Relaxed point defects in Cu2CdSnSe2S2 (C2)

Each is one defect in a periodic cell, named by the atoms that it adds and removes. Nearby atoms may have rearranged, and its site needn't be the most stable one. Unless it was free, the lattice is the bulk crystal's, which may come from another functional.

One interstitial H atom (Cd6Cu12HS12Se12Sn6, charge +1), loosely relaxed in r2SCAN:
49
Lattice="3.6806 -8.5585 5.1123 3.6806 8.5585 5.1123 -5.1536 0 10.2182" pbc="T T T"
S 0.687 -1.481 2.005
Cu 1.211 -0.01 3.648
Se -0.506 1.486 4.519
Cd 3.663 2.809 5.12
Cd 3.628 8.483 5.136
Se 1.528 -1.338 5.682
Se 1.577 4.326 5.695
Cu -0.208 -2.858 6.502
Cu -0.178 2.841 6.525
S -1.891 -1.458 7.141
S 4.365 1.374 7.112
S 4.102 -4.069 7.199
Sn 2.21 -5.726 7.696
Sn 2.361 0.073 7.658
Sn 2.368 5.765 7.66
S 0.325 -4.286 8.195
S 0.372 1.402 8.196
Cu -1.319 -0.008 8.799
Cu 4.889 2.849 8.753
Cu 4.961 -2.777 8.889
Se 3.136 -1.361 9.636
Se -3.125 1.437 9.595
Se 3.164 4.334 9.623
Cd 1.066 -2.904 10.224
Cd 1.089 2.804 10.208
Cd 1.085 8.494 10.238
Se -1.007 -1.374 10.798
Se 5.233 1.487 10.756
Se -0.974 4.407 10.758
Cu -2.134 2.517 11.452
Cu -2.75 -2.867 11.625
Cu 3.509 -0.007 11.628
S 1.798 -4.313 12.227
S 1.798 1.395 12.223
Sn -0.195 -5.638 12.748
Sn -0.164 0.038 12.757
Sn -0.194 5.769 12.802
S -2.212 -4.34 13.28
S 4.075 -1.439 13.303
S -2.177 1.352 13.33
Cu 2.336 -2.811 13.83
Cu 2.332 2.832 13.899
Se 0.608 -1.366 14.748
Se 0.592 4.318 14.75
Cd -1.566 -2.779 15.151
Se 2.688 1.479 15.903
Cu 0.936 -0.001 16.75
H -0.137 -5.027 17.004
S 1.496 -1.442 18.416

One interstitial H atom (Cd6Cu12HS12Se12Sn6, charge -1), loosely relaxed in r2SCAN:
49
Lattice="3.6806 -8.5585 5.1123 3.6806 8.5585 5.1123 -5.1536 0 10.2182" pbc="T T T"
S 0.625 -1.453 2.021
Cu 1.262 -0.056 3.704
Se -0.506 1.416 4.527
Cd 3.686 2.775 5.126
Se 1.598 -1.466 5.684
Se 1.611 4.314 5.706
Cu -0.187 -2.916 6.527
Cu -0.116 2.77 6.51
S -1.897 -1.517 7.104
S 4.334 1.319 7.126
S 4.358 -4.368 7.152
Sn 2.374 -5.693 7.679
Sn 2.359 -0.022 7.651
Sn 2.338 5.759 7.699
S 0.379 -4.359 8.205
S 0.372 1.311 8.199
Cu 4.91 -2.894 8.796
Cu -1.33 -0.11 8.793
Cu 4.773 2.783 8.778
Se 3.161 -1.403 9.655
Se -3.081 1.316 9.667
Se 3.069 4.282 9.657
Cd 1.091 -2.97 10.239
Cd 7.288 -0.084 10.203
Cd 1.012 2.727 10.238
Se -0.993 -1.44 10.838
Se 5.226 1.464 10.805
Se -1.033 4.296 10.793
Cu -2.854 -2.867 11.597
Cu -2.789 2.755 11.621
Cu 3.483 -0.019 11.669
S 1.912 -4.336 12.193
S 1.78 1.387 12.279
Sn -0.193 0.02 12.801
Sn -0.215 5.718 12.754
Sn -0.171 -5.384 13.126
S -2.456 -4.333 13.255
S -2.186 1.355 13.336
S 4.07 -1.423 13.363
Cu 2.367 -2.858 13.879
Cu 2.394 2.773 14.005
H 0.139 -4.259 14.501
Se 0.599 4.306 14.722
Se 0.628 -1.342 14.786
Cd -1.452 -3.009 15.239
Cd 4.678 0.028 15.419
Se 2.736 1.62 16.123
Cu 1.015 0.039 16.781
S 1.469 -1.507 18.405

One interstitial H atom (Cd6Cu12HS12Se12Sn6, atomic moments summing to 0.7 μB), loosely relaxed in r2SCAN:
49
Lattice="3.6806 -8.5585 5.1123 3.6806 8.5585 5.1123 -5.1536 0 10.2182" pbc="T T T"
Cd -0.006 0.006 0.05
S 0.709 -1.46 2.02
Cu 1.263 -0.022 3.697
Se -0.483 1.412 4.549
Cd 3.617 2.771 5.115
Se 1.589 -1.411 5.701
Se 1.555 4.31 5.745
Cu -0.218 -2.851 6.517
Cu -0.239 2.769 6.521
S 4.59 -4.475 6.73
S -1.9 -1.433 7.113
S 4.369 1.39 7.135
Sn 2.397 0.039 7.654
Sn 2.402 5.775 7.691
Sn 2.295 -5.525 7.758
H 4.716 -3.622 7.81
S 0.122 -4.261 8.229
S 0.431 1.387 8.213
Cu -1.276 -0.016 8.766
Cu 4.966 2.804 8.831
Cu 5.194 -2.409 9.369
Se -3.039 1.444 9.597
Se 3.245 4.341 9.629
Se 3.083 -1.389 9.674
Cd 1.009 -2.988 10.202
Cd 1.204 2.776 10.211
Cd 1.094 8.523 10.208
Se -1.002 -1.368 10.792
Se 5.276 1.489 10.849
Se -0.842 4.349 10.75
Cu -2.741 -2.857 11.646
Cu 3.525 -0.001 11.65
Cu -2.446 2.742 11.559
S 1.802 -4.323 12.237
S 1.812 1.385 12.254
Sn -0.167 0.045 12.746
Sn -0.183 -5.661 12.765
Sn -0.166 5.758 12.78
S -2.19 -4.346 13.279
S 4.087 -1.455 13.303
S -2.162 1.35 13.311
Cu 2.386 -2.857 13.876
Cu 2.225 2.829 13.948
Se 0.642 -1.368 14.716
Se 0.505 4.335 14.789
Cd -1.485 -2.832 15.196
Se 2.684 1.476 15.911
Cu 0.903 0.012 16.704
S 1.557 -1.377 18.392

One interstitial Na atom (Cd6Cu12NaS12Se12Sn6, charge -1), loosely relaxed in r2SCAN:
49
Lattice="3.6806 -8.5585 5.1123 3.6806 8.5585 5.1123 -5.1536 0 10.2182" pbc="T T T"
Na 0.556 1.565 1.893
S 0.682 -1.363 1.995
Cu 1.339 -0.09 3.88
Se -0.489 1.514 4.494
Cd 3.511 2.767 5.178
Se 1.499 4.347 5.735
Se 1.663 -1.519 5.754
Cu -0.259 -2.818 6.529
Cu -0.197 2.756 6.536
S 4.802 -4.35 7.016
S -1.946 -1.344 7.075
S 4.361 1.371 7.141
Sn 2.408 -0.012 7.685
Sn 2.415 5.784 7.661
Sn 2.15 -5.046 7.758
S 0.44 1.354 8.226
S -0.209 -4.096 8.373
Cu 4.925 -2.953 8.772
Cu -1.314 -0.004 8.791
Cu 5.023 2.783 8.835
Se 3.189 -1.447 9.65
Se -3.086 1.454 9.621
Se 3.312 4.375 9.615
Cd 1.123 -8.505 10.134
Cd 1.049 -2.934 10.219
Cd 1.344 2.721 10.184
Se -0.672 4.338 10.676
Se -1.006 -1.363 10.804
Se 5.346 1.502 10.858
Cu 3.601 0.005 11.621
Cu -2.27 2.87 11.613
Cu -2.786 -2.814 11.656
S 1.809 -4.343 12.237
S 1.851 1.349 12.264
Sn -0.131 5.734 12.743
Sn -0.199 -5.644 12.769
Sn -0.13 0.003 12.757
S -2.179 -4.3 13.293
S 4.102 -1.447 13.296
S -2.104 1.339 13.328
Cu 2.398 -2.855 13.851
Cu 2.101 2.781 13.991
Se 0.65 -1.406 14.725
Se 0.369 4.345 14.835
Cd -1.349 -3.031 15.38
Se 2.659 1.467 15.935
Cu 0.905 -0.015 16.72
S 1.481 -1.559 18.284
Cd 2.074 -0.155 20.203

One interstitial Na atom (Cd12Cu24NaS24Se24Sn12, charge +1), relaxed in r2SCAN:
97
Lattice="1.1038 8.5585 10.2214 -1.1038 8.5585 -10.2214 -12.5148 5.7057 -0.0063" pbc="T T T"
Se -9.457 12.883 -9.639
S -6.666 9.932 -8.217
S -12.896 12.804 -8.206
Sn -2.468 11.41 -7.642
S -4.419 12.794 -7.135
S -10.629 15.674 -7.087
Cu -6.116 11.382 -6.548
Cu -12.354 14.271 -6.547
Se -1.6 10.025 -5.681
Se -7.864 12.88 -5.703
Cd -3.679 8.494 -5.096
Cd -9.948 11.346 -5.13
Cd -3.742 14.179 -5.098
Cd -9.842 16.877 -4.831
Se -5.769 10.017 -4.539
Se -12.021 12.887 -4.543
Se -11.985 18.542 -4.513
Cu -1.265 5.687 -3.711
Cu -7.525 8.53 -3.698
Cu -1.264 11.38 -3.667
Cu -7.467 14.18 -3.681
S -2.969 7.077 -3.097
S -9.23 9.933 -3.119
S -2.979 12.777 -3.101
S -9.163 15.515 -2.916
Sn -4.965 5.749 -2.569
Sn -11.235 8.616 -2.6
Sn -4.951 11.415 -2.557
Sn -11.248 14.244 -2.516
S -0.718 4.229 -2.046
S -6.952 7.089 -2.031
S -0.695 9.927 -2.008
S -6.939 12.747 -2.008
S -0.709 15.629 -2.029
Cu -8.613 5.641 -1.459
Cu -2.432 2.854 -1.44
Cu -2.404 8.525 -1.433
Cu -8.655 11.351 -1.435
Cu -2.416 14.234 -1.446
Cu -8.635 17.106 -1.362
Se -10.434 7.091 -0.694
Se -4.186 4.327 -0.587
Se -4.154 10.009 -0.578
Se -10.421 12.822 -0.565
Se -4.143 15.755 -0.612
Se -10.41 18.59 -0.59
Cd -0.033 5.653 -0.051
Cd -6.232 14.261 -0.08
Cd -6.25 8.491 -0.016
Cd -12.475 17.04 0
Cd -0.027 17.034 0.004
Cd -6.266 19.912 -0.011
Se -2.096 1.474 0.555
Se -2.104 7.159 0.585
Se -8.314 10.038 0.605
Se -2.027 12.891 0.561
Se -8.339 15.695 0.62
Cu -10.37 8.298 1.303
Cu -3.867 5.69 1.423
Cu -3.76 11.399 1.4
Cu -10.094 14.187 1.446
Cu -3.845 17.112 1.409
Cu -10.097 19.95 1.431
S -5.556 7.096 2.018
S -11.902 9.915 1.982
S -5.379 12.904 1.967
S -11.802 15.618 2.005
Sn -7.353 11.623 2.434
Sn -7.537 5.753 2.542
Sn -1.3 8.61 2.533
Sn -1.267 14.315 2.551
Sn -7.541 17.151 2.564
S -3.285 9.944 3.082
S -9.523 12.723 3.085
S -3.24 15.683 3.075
S -9.539 18.484 3.081
Na -9.481 9.88 3.223
Cu -5.009 8.563 3.674
Cu -11.542 11.45 3.695
Cu -4.928 14.299 3.705
Cu -11.244 17.08 3.655
Se -6.793 10.047 4.456
Se -0.475 12.872 4.509
Se -6.748 15.712 4.524
Se -0.594 7.237 4.58
Cd -2.571 11.366 5.093
Cd -8.843 14.188 5.083
Se -4.691 7.191 5.686
Se -4.66 12.878 5.682
Se -10.919 15.72 5.669
Cu -6.43 11.372 6.489
Cu -0.157 8.58 6.588
S -1.881 9.962 7.119
S -8.116 12.777 7.1
Sn -3.867 8.621 7.647
Sn -10.106 11.465 7.67
S -5.864 9.947 8.185

One interstitial Cl atom (Cd6ClCu12S12Se12Sn6, charge -1), relaxed in r2SCAN:
49
Lattice="3.6806 -8.5585 5.1123 3.6806 8.5585 5.1123 -5.1536 0 10.2182" pbc="T T T"
S 0.648 -1.415 2.05
Cu 1.253 0.002 3.732
Se -0.507 1.446 4.582
Se 1.753 -1.428 5.651
Se 1.576 4.338 5.814
Cu 0.109 -3.061 6.39
Cu -0.202 2.835 6.559
S -1.542 -1.637 6.853
S 4.359 1.383 7.043
S 4.242 -4.088 7.48
Sn 2.387 0.056 7.648
Sn 2.407 -5.656 7.74
Sn 2.372 5.789 7.755
S 0.407 -4.341 8.236
S 0.433 1.431 8.228
Cu -1.015 -0.224 8.601
Se -3.341 0.31 8.721
Cu 4.995 2.78 8.69
Cu 4.728 -2.695 9.156
Se 3.214 4.202 9.564
Se 2.983 -1.23 9.79
Cd 7.085 -0.147 10.248
Cd 1.031 -2.973 10.307
Cd 0.992 2.93 10.271
Cd 1.055 8.498 10.258
Se -1.007 -1.359 10.797
Se 5.212 1.557 10.833
Se -0.907 4.583 10.996
Cu -2.821 -2.812 11.607
Cu 3.491 0.098 11.767
S 1.728 1.471 12.235
Cu -2.612 3.337 12.242
S 1.726 -4.422 12.284
Sn -0.281 -5.848 12.743
Sn -0.229 0.09 12.755
Sn -0.13 6.28 12.849
S -2.225 -4.323 13.176
S 4.018 -1.472 13.332
S -2.205 1.439 13.354
Cu 2.348 -2.944 13.913
Cu 2.253 2.954 13.879
Se 0.572 -1.425 14.659
Se 0.563 4.527 14.658
Cl 0.087 -5.548 15.213
Cd -1.381 -3.115 15.306
Cd -1.444 2.939 15.308
Se 2.568 1.46 15.733
Cu 0.878 -0.07 16.644
S 1.178 -1.496 18.391

One interstitial Cl atom (Cd6ClCu12S12Se12Sn6, charge +1), relaxed in r2SCAN:
49
Lattice="3.6806 -8.5585 5.1123 3.6806 8.5585 5.1123 -5.1536 0 10.2182" pbc="T T T"
Cd 0.045 -0.035 0.079
S 0.746 -1.468 2.056
Cu 1.266 -0.002 3.705
Se -0.436 1.539 4.494
Cd -2.486 -0.017 5.149
Se 1.555 -1.388 5.677
Se 1.65 4.36 5.788
S 4.347 -4.926 6.351
Cu -0.132 -2.931 6.532
Cu -0.167 2.86 6.533
S -1.82 -1.517 7.101
S 4.381 1.342 7.096
Sn 2.332 -5.808 7.556
Sn 2.395 0.029 7.65
Sn 2.445 5.772 7.757
Cl 3.797 -3.159 7.871
S 0.427 -4.379 8.173
S 0.414 1.382 8.165
Cu -1.223 -0.09 8.748
Cu 4.925 2.755 8.78
Cu 5.239 -2.31 9.443
Se -2.999 1.381 9.537
Se 3.231 4.277 9.664
Se 3.071 -1.224 9.834
Cd 1.089 -2.979 10.198
Cd 1.113 2.788 10.181
Se 5.181 1.328 10.745
Se -0.968 -1.394 10.787
Se -0.948 4.322 10.79
Cu -2.515 2.633 11.524
Cu -2.742 -2.859 11.592
Cu 3.479 0.02 11.877
S 1.81 -4.32 12.244
S 1.762 1.422 12.252
Sn -0.185 -5.673 12.735
Sn -0.169 0.022 12.774
Sn -0.144 5.744 12.765
S -2.248 -4.413 13.173
S -2.144 1.354 13.343
S 4.109 -1.49 13.414
Cu 2.362 -2.876 13.909
Cu 2.382 2.84 13.915
Se 0.609 -1.413 14.748
Se 0.629 4.321 14.734
Cd -1.577 -2.845 15.036
Cd -1.451 2.814 15.333
Se 2.74 1.445 15.878
Cu 0.946 -0.007 16.701
S 1.652 -1.337 18.414

One interstitial Ni atom (Cd6Cu12NiS12Se12Sn6), loosely relaxed in r2SCAN:
49
Lattice="3.6806 -8.5585 5.1123 3.6806 8.5585 5.1123 -5.1536 0 10.2182" pbc="T T T"
Cd 0.063 0.061 0.194
S 0.737 -1.511 2.063
Cu 1.281 -0.003 3.686
Se -0.503 1.457 4.508
Cd 3.645 -2.939 5.108
Cd 3.678 2.803 5.113
Se 1.587 -1.398 5.684
Se 1.586 4.306 5.715
Cu -0.169 -2.884 6.536
Cu -0.17 2.802 6.51
S 4.476 -4.273 7.144
S -1.854 -1.457 7.137
S 4.367 1.36 7.115
Sn 2.394 -5.598 7.672
Sn 2.381 0.03 7.653
Sn 2.397 5.738 7.673
S 0.35 -4.329 8.21
S 0.4 1.376 8.193
Cu -1.314 -0.005 8.799
Cu 4.934 2.805 8.792
Cu 4.909 -2.841 8.874
Se 3.185 4.303 9.646
Se 3.125 -1.383 9.655
Se -3.036 1.505 9.655
Cd 1.033 -2.908 10.211
Cd 1.191 2.669 10.233
Cd 1.097 8.496 10.224
Se -0.872 4.32 10.687
Se -1.007 -1.359 10.816
Se 5.258 1.488 10.827
Cu 3.509 -0.018 11.633
Cu -2.705 -2.897 11.662
Cu -2.611 2.93 11.656
S 1.789 -4.354 12.176
S 1.799 1.347 12.293
Sn -0.187 -5.683 12.774
Sn -0.206 0.011 12.843
Sn -0.131 5.768 12.854
S -2.181 -4.359 13.322
S 4.104 -1.457 13.291
S -2.182 1.413 13.306
Cu 2.437 -2.906 13.788
Cu 2.389 2.782 13.954
Se 0.667 -1.496 14.801
Se 0.65 4.287 14.783
Se 2.67 1.406 15.952
Cu 0.901 -0.12 16.792
Ni 1.295 -2.861 17.063
S 1.453 -1.342 18.62

One interstitial Ni atom (Cd6Cu12NiS12Se12Sn6, charge +1, atomic moments summing to 0.9 μB), loosely relaxed in r2SCAN:
49
Lattice="3.6806 -8.5585 5.1123 3.6806 8.5585 5.1123 -5.1536 0 10.2182" pbc="T T T"
Cd 0.045 -0.042 0.109
S 0.724 -1.508 2.054
Cu 1.279 0.006 3.674
Se -0.479 1.461 4.527
Cd 3.649 -2.908 5.099
Se 1.585 -1.378 5.68
Se 1.578 4.335 5.697
Cu -0.174 2.834 6.517
Cu -0.149 -2.858 6.556
S 4.331 1.423 7.116
S 4.416 -4.287 7.154
S -1.831 -1.442 7.164
Sn 2.374 0.052 7.642
Sn 2.379 -5.701 7.661
Sn 2.387 5.74 7.674
S 0.395 -4.353 8.181
S 0.389 1.392 8.187
Cu -1.29 0.007 8.837
Cu 4.902 2.833 8.81
Cu 4.871 -2.771 8.853
Se 3.099 -1.363 9.654
Se -3.063 1.474 9.661
Se 3.177 4.335 9.666
Cd 1.047 -2.951 10.209
Cd 1.22 2.666 10.215
Cd 1.119 8.485 10.222
Se -0.87 4.335 10.677
Se -0.992 -1.385 10.817
Se 5.268 1.442 10.781
Cu 3.519 -0.022 11.64
Cu -2.666 2.923 11.605
Cu -2.703 -2.889 11.704
S 1.788 -4.335 12.217
S 1.815 1.36 12.286
Sn -0.187 -5.671 12.793
Sn -0.198 0.039 12.782
Sn -0.008 5.688 12.888
S -2.186 -4.363 13.35
S 4.095 -1.458 13.308
S -2.171 1.407 13.288
Cu 2.357 -2.833 13.823
Cu 2.431 2.775 13.963
Se 0.603 -1.389 14.755
Se 0.707 4.253 14.851
Cd -1.495 2.829 15.298
Se 2.712 1.418 15.964
Cu 0.868 0.015 16.758
Ni 1.363 -3.176 17.289
S 1.425 -1.361 18.459

One interstitial Ni atom (Cd6Cu12NiS12Se12Sn6, charge +3, atomic moments summing to 0.9 μB), relaxed in r2SCAN:
49
Lattice="3.6806 -8.5585 5.1123 3.6806 8.5585 5.1123 -5.1536 0 10.2182" pbc="T T T"
S 0.717 -1.494 2.05
Cu 1.26 0.018 3.679
Se -0.486 1.467 4.545
Cd 3.668 -2.902 5.102
Cd 3.701 8.472 5.183
Se 1.597 -1.382 5.671
Se 1.585 4.346 5.686
Cu -0.153 2.867 6.529
Cu -0.135 -2.848 6.563
S 4.426 -4.297 7.148
S 4.34 1.441 7.122
S -1.825 -1.446 7.162
Sn 2.382 0.046 7.632
Sn 2.373 -5.722 7.664
Sn 2.387 5.731 7.677
S 0.398 -4.355 8.177
S 0.389 1.386 8.178
Cu 4.851 -2.747 8.847
Cu -1.297 0.016 8.84
Cu 4.898 2.848 8.824
Se 3.101 -1.356 9.657
Se -3.082 1.448 9.655
Se 3.178 4.343 9.677
Cd 1.054 -2.961 10.204
Cd 1.226 2.666 10.192
Cd 1.12 8.471 10.229
Se -0.907 4.316 10.678
Se -0.979 -1.384 10.811
Se 5.272 1.431 10.775
Cu 3.522 -0.014 11.648
Cu -2.691 2.864 11.592
Cu -2.692 -2.853 11.731
S 1.794 -4.327 12.225
S 1.82 1.379 12.278
Sn -0.186 -5.673 12.796
Sn -0.189 0.041 12.777
Sn 0.015 5.66 12.878
S 4.086 -1.461 13.318
S -2.174 1.397 13.298
S -2.185 -4.355 13.358
Cu 2.337 -2.82 13.844
Cu 2.407 2.803 13.959
Se 0.604 -1.359 14.764
Se 0.708 4.269 14.878
Cd -1.492 2.829 15.294
Se 2.728 1.438 15.945
Cu 0.893 0.07 16.763
Ni 1.351 -3.272 17.334
S 1.422 -1.39 18.389

One interstitial C atom (CCd6Cu12S12Se12Sn6, charge +2), loosely relaxed in r2SCAN:
49
Lattice="3.6806 -8.5585 5.1123 3.6806 8.5585 5.1123 -5.1536 0 10.2182" pbc="T T T"
S 0.761 -1.439 2.056
Cu 1.341 0.034 3.695
Se -0.409 1.526 4.545
Cd -2.507 -0.042 5.164
Cd 3.71 2.817 5.164
Se 1.531 -1.298 5.738
Se 1.642 4.33 5.83
S 3.978 -4.585 6.472
Cu -0.173 -2.851 6.551
Cu -0.168 2.819 6.596
S -1.817 -1.424 7.18
S 4.431 1.401 7.15
C 5.192 -4.226 7.528
Sn 2.473 0.054 7.708
Sn 2.445 5.816 7.75
Sn 2.015 -5.883 7.773
S 0.48 1.389 8.238
S 0.333 -4.238 8.252
Cu 4.953 2.846 8.833
Cu 5.4 -3.003 8.868
Cu -1.204 -0.011 8.854
Se 3.326 -1.521 9.545
Se -2.955 1.491 9.657
Se 3.233 4.346 9.686
Cd 1.154 2.817 10.229
Cd 1.189 -2.869 10.277
Cd -5.063 0.033 10.32
Se -0.924 -1.38 10.847
Se 5.204 1.392 10.764
Se -0.909 4.417 10.779
Cu -2.723 -2.848 11.621
Cu 3.475 -0.154 11.56
Cu -2.667 2.969 11.634
S 1.898 1.397 12.215
S 1.852 -4.292 12.28
Sn -0.109 0.13 12.744
Sn -0.125 -5.637 12.793
Sn -0.108 5.795 12.812
S -2.185 -4.364 13.241
S -2.123 1.447 13.316
S 4.122 -1.416 13.353
Cu 2.385 -2.791 13.905
Cu 2.375 2.838 13.936
Se 0.649 -1.297 14.748
Cd -1.637 -2.511 14.836
Se 0.627 4.326 14.759
Se 2.767 1.482 15.942
Cu 0.987 0.029 16.782
S 1.655 -1.336 18.478

One interstitial C atom (CCd6Cu12S12Se12Sn6), loosely relaxed in r2SCAN:
49
Lattice="3.6806 -8.5585 5.1123 3.6806 8.5585 5.1123 -5.1536 0 10.2182" pbc="T T T"
S 0.902 -1.412 1.992
Cu 1.426 0.045 3.658
Se -0.191 1.667 4.541
Cd 3.475 -3.007 5.04
Cd -2.184 0.059 5.072
Se 1.563 -1.325 5.699
Se 1.655 4.423 5.738
Cu -0.137 -2.867 6.565
Cu -0.064 2.921 6.627
S 4.413 -4.24 7.067
S -1.804 -1.416 7.135
S 4.417 1.4 7.087
Sn 2.487 5.977 7.629
Sn 2.488 -5.611 7.691
Sn 2.451 0.059 7.663
S 0.461 -4.319 8.203
S 0.465 1.403 8.212
Cu 4.962 -2.847 8.794
Cu -1.258 0.026 8.815
Cu 4.876 2.853 8.754
Se -3.035 1.497 9.612
Se 3.237 4.437 9.592
Se 3.269 -1.314 9.671
Cd 1.179 2.902 10.141
Cd 1.198 -2.875 10.192
Cd -5.058 -0.078 10.21
Se -0.889 -1.365 10.783
Se 5.374 1.513 10.796
Se -0.95 4.352 10.78
Cu -2.634 -2.888 11.582
Cu -2.734 2.885 11.604
Cu 3.792 0.092 11.849
S 1.74 -4.42 12.163
S 1.854 1.476 12.152
Sn -0.224 -5.784 12.676
Sn -0.118 0.093 12.736
Sn -0.132 5.82 12.731
S -2.184 -4.407 13.208
S -2.061 1.48 13.269
S 3.136 -1.307 13.408
C 4.785 -1.037 13.386
Cu 1.921 -3.079 13.949
Cu 2.43 2.811 13.904
Se 0.684 4.346 14.682
Se 0.337 -1.389 14.797
Cd -1.44 2.887 15.333
Se 2.8 1.321 15.809
Cu 0.965 -0.024 16.728
S 1.533 -1.452 18.413

One interstitial C atom (CCd6Cu12S12Se12Sn6, charge -2), loosely relaxed in r2SCAN:
49
Lattice="3.6806 -8.5585 5.1123 3.6806 8.5585 5.1123 -5.1536 0 10.2182" pbc="T T T"
S 0.606 -1.367 2.037
Cu 1.147 0.159 3.625
Se -0.583 1.651 4.442
Cd 3.653 -8.503 5.109
Cd 3.376 -2.754 5.243
Cd 3.6 2.849 5.183
Se 1.532 4.431 5.627
Se 1.375 -1.159 5.708
Cu -0.173 -2.899 6.524
Cu -0.141 2.877 6.531
C 4.01 -4.066 6.966
S -1.89 -1.496 7.032
S 4.404 1.388 7.129
Sn 2.346 -5.311 7.592
Sn 2.418 0.063 7.705
Sn 2.334 5.785 7.687
S 0.21 -4.258 8.31
Cu 4.8 -2.943 8.311
S 0.49 1.457 8.251
Cu -0.95 -0.247 8.672
Cu 5.017 2.852 8.775
Se -2.814 0.987 9.479
Se 3.195 -1.437 9.634
Se 3.233 4.331 9.622
Cd 1.025 -8.387 10.308
Cd 1.242 2.761 10.339
Cd 1.156 -3.052 10.36
Se -0.869 -1.433 10.842
Se 5.234 1.529 10.835
Se -0.813 4.306 10.817
Cu -2.135 2.32 11.411
Cu -2.832 -2.711 11.58
Cu 3.536 -0.026 11.646
S 1.819 -4.36 12.42
S 1.85 1.369 12.392
Sn -0.205 5.786 12.802
Sn -0.111 -0.032 12.863
S -2.336 -4.079 13.294
Sn -0.247 -5.471 13.394
S 4.087 -1.373 13.404
S -2.082 1.324 13.396
Cu 2.41 -2.815 13.974
Cu 2.311 2.806 14.127
Se 0.534 4.37 14.798
Se 0.569 -1.447 14.854
S -0.395 -5.243 16.128
Se 2.722 1.669 16.241
Cu 1.05 0.014 16.785
S 1.446 -1.493 18.454

One interstitial C atom (CCd6Cu12S12Se12Sn6, charge -1, atomic moments summing to 0.7 μB), loosely relaxed in r2SCAN:
49
Lattice="3.6806 -8.5585 5.1123 3.6806 8.5585 5.1123 -5.1536 0 10.2182" pbc="T T T"
S 0.878 -1.405 2.005
Cu 1.446 0.033 3.686
Se -0.239 1.607 4.555
Cd -2.257 -0.051 4.973
Cd 3.446 -3.09 5.069
Se 1.56 -1.353 5.707
Se 1.669 4.381 5.717
Cu -0.167 -2.878 6.552
Cu -0.085 2.921 6.606
S 4.436 -4.282 7.102
S -1.825 -1.41 7.131
S 4.425 1.413 7.103
Sn 2.461 0.053 7.648
Sn 2.393 6.044 7.597
Sn 2.484 -5.628 7.713
S 0.495 -4.277 8.229
S 0.474 1.404 8.195
Cu 4.885 2.917 8.732
Cu 4.969 -2.852 8.807
Cu -1.243 0.022 8.815
Se 3.213 4.473 9.544
Se -3.012 1.509 9.616
Se 3.284 -1.299 9.654
Cd 1.183 2.931 10.112
Cd -5.046 -0.043 10.235
Cd 1.231 -2.857 10.258
Se 5.43 1.609 10.743
Se -0.865 -1.348 10.801
Se -0.947 4.318 10.843
Cu -2.625 -2.841 11.591
Cu 3.817 0.158 11.75
Cu -2.696 2.829 11.677
S 1.916 1.567 12.105
S 1.751 -4.403 12.235
Sn -0.207 -5.801 12.65
Sn 0.042 0.055 12.772
Sn -0.131 5.813 12.754
S -2.157 -4.393 13.175
C 4.67 -0.988 13.238
S 2.996 -1.338 13.312
S -1.992 1.396 13.287
Cu 2.445 2.855 13.891
Cu 1.856 -3.092 14.081
Se 0.688 4.358 14.707
Se 0.266 -1.434 14.882
Cd -1.425 2.853 15.305
Se 2.774 1.31 15.78
Cu 0.964 -0.035 16.751
S 1.546 -1.446 18.447

One interstitial C atom (CCd6Cu12S12Se12Sn6, charge +1, atomic moments summing to 0.6 μB), loosely relaxed in r2SCAN:
49
Lattice="3.6806 -8.5585 5.1123 3.6806 8.5585 5.1123 -5.1536 0 10.2182" pbc="T T T"
Cd 0.042 0.039 0.101
S 0.714 -1.455 2.051
Cu 1.236 0.047 3.684
Se -0.496 1.544 4.53
Cd -2.563 -0.024 5.137
Cd 3.627 2.815 5.155
Se 1.488 -1.321 5.716
Se 1.582 4.332 5.851
S 4.023 -4.58 6.484
Cu -0.219 -2.863 6.568
Cu -0.214 2.814 6.595
S 4.369 1.369 7.122
S -1.875 -1.423 7.152
C 5.248 -4.165 7.514
Sn 2.08 -5.773 7.698
Sn 2.412 0.019 7.696
Sn 2.399 5.797 7.759
S 0.431 1.373 8.234
S 0.239 -4.299 8.251
Cu -1.285 -0.009 8.829
Cu 4.912 2.793 8.811
Cu 5.338 -2.961 8.918
Se 3.25 -1.546 9.544
Se -3.008 1.498 9.656
Se 3.24 4.344 9.683
Cd 1.104 -2.912 10.237
Cd 1.175 2.794 10.217
Se -0.983 -1.384 10.82
Se 5.163 1.376 10.768
Se -0.876 4.392 10.75
Cu -2.761 -2.86 11.609
Cu 3.439 -0.164 11.556
Cu -2.626 2.963 11.653
S 1.831 1.348 12.217
S 1.793 -4.3 12.268
Sn -0.183 -5.648 12.791
Sn -0.184 0.09 12.752
Sn -0.168 5.795 12.789
S -2.245 -4.381 13.224
S 4.08 -1.422 13.343
S -2.184 1.424 13.319
Cu 2.355 -2.809 13.892
Cu 2.276 2.791 13.927
Se 0.598 -1.338 14.748
Se 0.553 4.321 14.742
Cd -1.671 -2.595 14.893
Se 2.705 1.476 15.935
Cu 0.94 0.007 16.764
S 1.617 -1.324 18.472
